Relaxed structures from a DFT study of these cases:
- S in place of one Ni atom in the top plane of the Ni-terminated δ-Ni2Si(100) surface; axes b < a < c
- S in place of one Ni atom 0.7 Å below the Ni-terminated δ-Ni2Si(100) surface; axes b < a < c
- S in place of one Ni atom 3.8 Å below the Ni-terminated δ-Ni2Si(100) surface; axes b < a < c
- S in place of one Ni atom 4.4 Å below the Ni-terminated δ-Ni2Si(100) surface; axes b < a < c

They can include metastable forms, forms that only their symmetry keeps from distorting, and reference structures, such as a clean host or a free molecule. Many lattices were held, and may come from another functional. Learned potentials proposed many of the starting structures, and made any amorphous part.

A slab (39 Ni, 1 S and 20 Si atoms), relaxed in rev-vdW-DF2 with the first 24 atoms held:
60
Lattice="7.9554 0 0 -3.4654 6.5672 0 0 0 25.6" pbc="T T F"
Ni 0.833 1.489 5.5
Ni -0.9 4.773 5.5
Ni 3.056 2.662 6.145
Ni 1.323 5.945 6.145
Si 6.811 0.446 6.372
Si 5.078 3.729 6.372
Si 2.833 0.446 6.732
Si 1.101 3.729 6.732
Ni -0.922 2.662 6.958
Ni -2.655 5.945 6.958
Ni 4.811 1.489 7.603
Ni 3.078 4.773 7.603
Ni 1.412 1.794 8.006
Ni -0.321 5.078 8.006
Ni 7.145 0.622 8.652
Ni 5.412 3.905 8.652
Si 3.39 2.838 8.878
Si 1.657 6.122 8.878
Si -0.588 2.838 9.238
Si -2.321 6.122 9.238
Ni 3.167 0.622 9.464
Ni 1.434 3.905 9.464
Ni 5.39 1.794 10.109
Ni 3.657 5.078 10.109
Ni 0.826 1.484 10.524
Ni -0.9 4.775 10.522
Ni 3.06 2.663 11.131
Ni 1.327 5.948 11.155
Si 6.813 0.446 11.397
Si 5.082 3.732 11.366
Si 2.835 0.45 11.746
Si 1.103 3.727 11.742
Ni -0.912 2.665 11.99
Ni -2.65 5.949 12.001
Ni 4.803 1.506 12.606
Ni 3.073 4.751 12.604
Ni 1.42 1.797 13.017
Ni -0.335 5.073 13.025
Ni 5.416 3.904 13.613
Ni 7.158 0.634 13.675
Si 1.681 6.135 13.871
Si 3.395 2.844 13.979
Si -0.615 2.83 14.281
Si -2.35 6.11 14.301
Ni 3.167 0.612 14.423
Ni 1.404 3.91 14.455
Ni 5.355 1.833 15.121
Ni 3.66 4.995 15.075
Ni 0.963 1.556 15.521
Ni -0.86 4.802 15.561
Ni 1.256 6.004 16.101
Ni 3.052 2.606 16.269
Si 6.708 0.422 16.492
Si 5.114 3.704 16.622
Si 2.768 0.394 16.693
Ni -0.85 2.634 16.677
Ni -2.716 5.966 16.703
Si 1.084 3.824 16.777
Ni 2.979 4.869 17.467
S 3.936 3.131 18.37

A slab (39 Ni, 1 S and 20 Si atoms), relaxed in rev-vdW-DF2 with the first 24 atoms held:
60
Lattice="7.9554 0 0 -3.4654 6.5672 0 0 0 25.6" pbc="T T F"
Ni 0.833 1.489 5.5
Ni -0.9 4.773 5.5
Ni 3.056 2.662 6.145
Ni 1.323 5.945 6.145
Si 6.811 0.446 6.372
Si 5.078 3.729 6.372
Si 2.833 0.446 6.732
Si 1.101 3.729 6.732
Ni -0.922 2.662 6.958
Ni -2.655 5.945 6.958
Ni 4.811 1.489 7.603
Ni 3.078 4.773 7.603
Ni 1.412 1.794 8.006
Ni -0.321 5.078 8.006
Ni 7.145 0.622 8.652
Ni 5.412 3.905 8.652
Si 3.39 2.838 8.878
Si 1.657 6.122 8.878
Si -0.588 2.838 9.238
Si -2.321 6.122 9.238
Ni 3.167 0.622 9.464
Ni 1.434 3.905 9.464
Ni 5.39 1.794 10.109
Ni 3.657 5.078 10.109
Ni 0.829 1.487 10.52
Ni -0.91 4.765 10.524
Ni 3.056 2.659 11.149
Ni 1.319 5.948 11.148
Si 6.816 0.449 11.367
Si 5.079 3.728 11.403
Si 2.828 0.445 11.75
Si 1.095 3.73 11.745
Ni -0.919 2.667 12.005
Ni -2.652 5.941 12.002
Ni 4.815 1.496 12.602
Ni 3.075 4.765 12.588
Ni 1.379 1.788 13.019
Ni -0.35 5.068 13.018
Ni 7.135 0.627 13.619
Ni 5.41 3.885 13.7
Si 3.385 2.845 13.868
Si 1.649 6.115 13.873
Si -0.61 2.81 14.308
Si -2.351 6.103 14.302
Ni 3.146 0.625 14.392
Ni 1.409 3.893 14.43
Ni 5.351 1.716 15.145
Ni 3.617 5.136 15.065
Ni -0.83 4.855 15.538
Ni 0.856 1.452 15.567
Ni 3.018 2.584 16.097
Ni 1.335 5.936 16.12
Si 4.996 3.668 16.406
Si 6.774 0.463 16.591
Si 2.819 0.396 16.68
Ni -0.926 2.721 16.674
Si 1.131 3.689 16.784
Ni -2.626 5.856 16.929
Ni 3.096 4.648 17.457
S 3.869 6.349 18.592

A slab (39 Ni, 1 S and 20 Si atoms), relaxed in rev-vdW-DF2 with the first 24 atoms held:
60
Lattice="7.9554 0 0 -3.4654 6.5672 0 0 0 25.6" pbc="T T F"
Ni 0.833 1.489 5.5
Ni -0.9 4.773 5.5
Ni 3.056 2.662 6.145
Ni 1.323 5.945 6.145
Si 6.811 0.446 6.372
Si 5.078 3.729 6.372
Si 2.833 0.446 6.732
Si 1.101 3.729 6.732
Ni -0.922 2.662 6.958
Ni -2.655 5.945 6.958
Ni 4.811 1.489 7.603
Ni 3.078 4.773 7.603
Ni 1.412 1.794 8.006
Ni -0.321 5.078 8.006
Ni 7.145 0.622 8.652
Ni 5.412 3.905 8.652
Si 3.39 2.838 8.878
Si 1.657 6.122 8.878
Si -0.588 2.838 9.238
Si -2.321 6.122 9.238
Ni 3.167 0.622 9.464
Ni 1.434 3.905 9.464
Ni 5.39 1.794 10.109
Ni 3.657 5.078 10.109
Ni 0.825 1.498 10.524
Ni -0.897 4.761 10.524
Ni 3.056 2.667 11.147
Ni 1.327 5.943 11.146
Si 6.816 0.457 11.382
Si 5.09 3.727 11.382
Si 2.833 0.445 11.753
Si 1.102 3.73 11.754
Ni -0.906 2.67 12.042
Ni -2.646 5.95 11.962
Ni 4.803 1.485 12.568
Ni 3.089 4.78 12.597
Ni 1.392 1.791 13.036
Ni -0.335 5.064 13.036
Ni 7.14 0.637 13.645
Ni 5.422 3.895 13.645
Si 3.414 2.842 13.881
Si 1.673 6.14 13.884
Si -2.361 6.102 14.23
Ni 3.121 0.598 14.435
Si -0.601 2.832 14.375
Ni 1.443 3.91 14.411
Ni 5.306 1.752 15.008
Ni 3.709 5.107 15.142
Ni 0.833 1.341 15.651
Ni -1.022 4.858 15.651
Ni 3.003 2.666 16.092
Ni 1.298 5.9 16.095
Si 2.879 0.47 16.719
Ni -1.025 2.608 16.703
Si 0.966 3.658 16.694
Si 6.861 0.308 16.838
Si 4.992 3.849 16.837
Ni 4.813 1.491 17.366
Ni 2.853 4.652 17.517
S 4.625 5.594 18.378

A slab (39 Ni, 1 S and 20 Si atoms), relaxed in rev-vdW-DF2 with the first 24 atoms held:
60
Lattice="7.9554 0 0 -3.4654 6.5672 0 0 0 25.6" pbc="T T F"
Ni 0.833 1.489 5.5
Ni -0.9 4.773 5.5
Ni 3.056 2.662 6.145
Ni 1.323 5.945 6.145
Si 6.811 0.446 6.372
Si 5.078 3.729 6.372
Si 2.833 0.446 6.732
Si 1.101 3.729 6.732
Ni -0.922 2.662 6.958
Ni -2.655 5.945 6.958
Ni 4.811 1.489 7.603
Ni 3.078 4.773 7.603
Ni 1.412 1.794 8.006
Ni -0.321 5.078 8.006
Ni 7.145 0.622 8.652
Ni 5.412 3.905 8.652
Si 3.39 2.838 8.878
Si 1.657 6.122 8.878
Si -0.588 2.838 9.238
Si -2.321 6.122 9.238
Ni 3.167 0.622 9.464
Ni 1.434 3.905 9.464
Ni 5.39 1.794 10.109
Ni 3.657 5.078 10.109
Ni 0.833 1.502 10.526
Ni -0.89 4.763 10.533
Ni 3.06 2.662 11.147
Ni 1.328 5.949 11.153
Si 6.816 0.46 11.356
Si 5.088 3.723 11.382
Si 1.106 3.734 11.746
Si 2.84 0.444 11.75
Ni -2.643 5.947 11.939
Ni -0.902 2.677 12.029
Ni 4.807 1.495 12.593
Ni 3.087 4.77 12.593
Ni 1.416 1.802 13.039
Ni -0.314 5.074 13.061
Ni 7.162 0.646 13.595
Ni 5.44 3.904 13.649
Si 3.414 2.85 13.893
Si 1.695 6.138 13.89
Si -2.318 6.132 14.185
Si -0.57 2.823 14.356
Ni 3.156 0.611 14.472
Ni 1.445 3.901 14.471
Ni 5.407 1.781 15.033
Ni 3.733 5.157 15.056
Ni 0.824 1.335 15.637
Ni -0.964 4.864 15.584
Ni 2.959 2.581 16.122
Ni 1.303 5.886 16.1
Si 4.905 3.675 16.468
Si 6.781 0.389 16.621
Si 2.871 0.408 16.785
Ni -0.901 2.668 16.832
Si 1.129 3.685 16.802
Ni 4.807 1.453 17.367
Ni 3.062 4.758 17.37
S -1.614 4.55 17.852

A slab (39 Ni, 1 S and 20 Si atoms), relaxed in rev-vdW-DF2 with the first 24 atoms held:
60
Lattice="7.9554 0 0 -3.4654 6.5672 0 0 0 25.6" pbc="T T F"
Ni 0.833 1.489 5.5
Ni -0.9 4.773 5.5
Ni 3.056 2.662 6.145
Ni 1.323 5.945 6.145
Si 6.811 0.446 6.372
Si 5.078 3.729 6.372
Si 2.833 0.446 6.732
Si 1.101 3.729 6.732
Ni -0.922 2.662 6.958
Ni -2.655 5.945 6.958
Ni 4.811 1.489 7.603
Ni 3.078 4.773 7.603
Ni 1.412 1.794 8.006
Ni -0.321 5.078 8.006
Ni 7.145 0.622 8.652
Ni 5.412 3.905 8.652
Si 3.39 2.838 8.878
Si 1.657 6.122 8.878
Si -0.588 2.838 9.238
Si -2.321 6.122 9.238
Ni 3.167 0.622 9.464
Ni 1.434 3.905 9.464
Ni 5.39 1.794 10.109
Ni 3.657 5.078 10.109
Ni 0.838 1.509 10.524
Ni -0.882 4.766 10.525
Ni 3.064 2.666 11.15
Ni 1.331 5.947 11.159
Si 6.82 0.464 11.353
Si 5.099 3.726 11.366
Si 2.84 0.449 11.753
Si 1.114 3.733 11.752
Ni -2.644 5.952 11.917
Ni -0.896 2.676 12.027
Ni 4.813 1.5 12.583
Ni 3.106 4.774 12.606
Ni 1.408 1.797 13.052
Ni -0.325 5.065 13.054
Ni 7.145 0.644 13.61
Ni 5.432 3.898 13.633
Si 1.676 6.134 13.849
Si 3.429 2.85 13.903
Si -2.328 6.121 14.157
Si -0.599 2.85 14.36
Ni 1.457 3.903 14.437
Ni 3.135 0.611 14.456
Ni 5.348 1.754 15.041
Ni 3.764 5.14 15.128
Ni 0.808 1.326 15.64
Ni -1.098 4.895 15.697
Ni 1.24 5.877 16.033
Ni 2.959 2.62 16.117
Si 6.785 0.381 16.545
Si 4.918 3.673 16.624
Si 2.765 0.431 16.747
Ni -1.016 2.643 16.719
Si 0.991 3.646 16.716
Ni 4.723 1.375 17.446
Ni 2.913 4.719 17.45
S 2.482 6.514 18.606

A slab (39 Ni, 1 S and 20 Si atoms), relaxed in rev-vdW-DF2 with the first 24 atoms held:
60
Lattice="7.9554 0 0 -3.4654 6.5672 0 0 0 25.6" pbc="T T F"
Ni 0.833 1.489 5.5
Ni -0.9 4.773 5.5
Ni 3.056 2.662 6.145
Ni 1.323 5.945 6.145
Si 6.811 0.446 6.372
Si 5.078 3.729 6.372
Si 2.833 0.446 6.732
Si 1.101 3.729 6.732
Ni -0.922 2.662 6.958
Ni -2.655 5.945 6.958
Ni 4.811 1.489 7.603
Ni 3.078 4.773 7.603
Ni 1.412 1.794 8.006
Ni -0.321 5.078 8.006
Ni 7.145 0.622 8.652
Ni 5.412 3.905 8.652
Si 3.39 2.838 8.878
Si 1.657 6.122 8.878
Si -0.588 2.838 9.238
Si -2.321 6.122 9.238
Ni 3.167 0.622 9.464
Ni 1.434 3.905 9.464
Ni 5.39 1.794 10.109
Ni 3.657 5.078 10.109
Ni 0.856 1.502 10.506
Ni -0.94 4.751 10.537
Ni 3.067 2.668 11.154
Ni 1.309 5.938 11.151
Si 6.811 0.446 11.32
Si 5.08 3.73 11.551
Si 2.82 0.432 11.734
Si 1.082 3.727 11.735
Ni -0.923 2.645 11.973
Ni -2.669 5.954 11.973
Ni 4.792 1.5 12.582
Ni 3.076 4.752 12.581
Ni 1.394 1.785 13.01
Ni -0.394 5.041 13.02
Ni 7.136 0.616 13.57
Si 3.388 2.837 13.83
Si 1.645 6.115 13.862
Si -0.567 2.808 14.219
Si -2.334 6.155 14.22
Ni 3.152 0.647 14.458
Ni 1.447 3.879 14.458
Ni 5.411 1.705 15.025
Ni 3.597 5.142 15.024
S 5.336 3.863 15.497
Ni -0.719 4.867 15.473
Ni 0.766 1.454 15.616
Ni 1.337 5.951 16.094
Ni 3.058 2.662 16.192
Si 2.797 0.422 16.784
Si 6.823 0.451 16.824
Ni -1.075 2.774 16.832
Si 1.062 3.711 16.784
Ni -2.648 5.755 16.83
Ni 4.793 1.365 17.494
Ni 2.967 4.826 17.493
Si 4.774 3.567 17.834

A slab (39 Ni, 1 S and 20 Si atoms), relaxed in rev-vdW-DF2 with the first 24 atoms held:
60
Lattice="7.9554 0 0 -3.4654 6.5672 0 0 0 25.6" pbc="T T F"
Ni 0.833 1.489 5.5
Ni -0.9 4.773 5.5
Ni 3.056 2.662 6.145
Ni 1.323 5.945 6.145
Si 6.811 0.446 6.372
Si 5.078 3.729 6.372
Si 2.833 0.446 6.732
Si 1.101 3.729 6.732
Ni -0.922 2.662 6.958
Ni -2.655 5.945 6.958
Ni 4.811 1.489 7.603
Ni 3.078 4.773 7.603
Ni 1.412 1.794 8.006
Ni -0.321 5.078 8.006
Ni 7.145 0.622 8.652
Ni 5.412 3.905 8.652
Si 3.39 2.838 8.878
Si 1.657 6.122 8.878
Si -0.588 2.838 9.238
Si -2.321 6.122 9.238
Ni 3.167 0.622 9.464
Ni 1.434 3.905 9.464
Ni 5.39 1.794 10.109
Ni 3.657 5.078 10.109
Ni 0.819 1.482 10.544
Ni -0.896 4.775 10.552
Ni 3.075 2.671 11.14
Ni 1.313 5.94 11.109
Si 6.789 0.434 11.365
Si 5.091 3.735 11.429
Si 2.816 0.445 11.728
Si 1.092 3.714 11.727
Ni -0.918 2.632 12.055
Ni -2.678 5.965 12.054
Ni 4.772 1.424 12.628
Ni 3.002 4.776 12.629
Ni 1.425 1.801 13.058
Ni 7.163 0.631 13.61
S -0.506 4.977 13.601
Ni 5.439 3.918 13.723
Si 3.379 2.831 13.943
Si 1.809 6.201 14.128
Ni 3.113 0.536 14.525
Si -0.681 2.649 14.538
Ni 1.335 3.907 14.526
Si -2.529 6.148 14.535
Ni 5.262 1.778 15.12
Ni 3.571 4.981 15.12
Ni 0.948 1.546 15.668
Ni -0.953 4.742 15.763
Ni 3.047 2.655 16.172
Ni 1.252 5.905 16.297
Si 2.763 0.45 16.894
Ni -0.971 2.534 16.886
Si 1.067 3.664 16.895
Ni -2.786 5.972 16.885
Si 5.012 3.691 16.979
Si 6.603 0.333 17.235
Ni 4.697 1.493 17.56
Ni 3.02 4.671 17.56

A slab (39 Ni, 1 S and 20 Si atoms), relaxed in rev-vdW-DF2 with the first 24 atoms held:
60
Lattice="7.9554 0 0 -3.4654 6.5672 0 0 0 25.6" pbc="T T F"
Ni 0.833 1.489 5.5
Ni -0.9 4.773 5.5
Ni 3.056 2.662 6.145
Ni 1.323 5.945 6.145
Si 6.811 0.446 6.372
Si 5.078 3.729 6.372
Si 2.833 0.446 6.732
Si 1.101 3.729 6.732
Ni -0.922 2.662 6.958
Ni -2.655 5.945 6.958
Ni 4.811 1.489 7.603
Ni 3.078 4.773 7.603
Ni 1.412 1.794 8.006
Ni -0.321 5.078 8.006
Ni 7.145 0.622 8.652
Ni 5.412 3.905 8.652
Si 3.39 2.838 8.878
Si 1.657 6.122 8.878
Si -0.588 2.838 9.238
Si -2.321 6.122 9.238
Ni 3.167 0.622 9.464
Ni 1.434 3.905 9.464
Ni 5.39 1.794 10.109
Ni 3.657 5.078 10.109
Ni 0.787 1.464 10.55
Ni -0.947 4.747 10.549
Ni 3.042 2.655 11.098
Ni 1.303 5.936 11.112
Si 6.772 0.426 11.429
Si 5 3.688 11.432
Si 2.813 0.509 11.745
Si 1.141 3.677 11.745
Ni -0.934 2.64 12.076
Ni -2.681 5.95 12.076
Ni 4.741 1.446 12.639
Ni 3.001 4.742 12.639
S -0.805 4.824 12.842
Ni 1.378 1.777 13.081
Ni 7.125 0.615 13.696
Ni 5.363 3.884 13.766
Si 3.336 2.813 14.018
Si 1.68 6.137 14.005
Ni 3.071 0.555 14.506
Ni 1.322 3.868 14.505
Si -0.714 2.705 14.566
Si -2.504 6.1 14.565
Ni 5.251 1.722 15.143
Ni 3.515 5.012 15.143
Ni 0.877 1.517 15.693
Ni -0.981 4.734 15.757
Ni 2.987 2.631 16.238
Ni 1.188 5.879 16.188
Si 2.735 0.399 16.851
Ni -1.028 2.555 16.904
Si 1.003 3.681 16.852
Ni -2.806 5.925 16.903
Si 6.586 0.331 16.996
Si 4.933 3.657 16.996
Ni 4.675 1.421 17.543
Ni 2.942 4.706 17.543
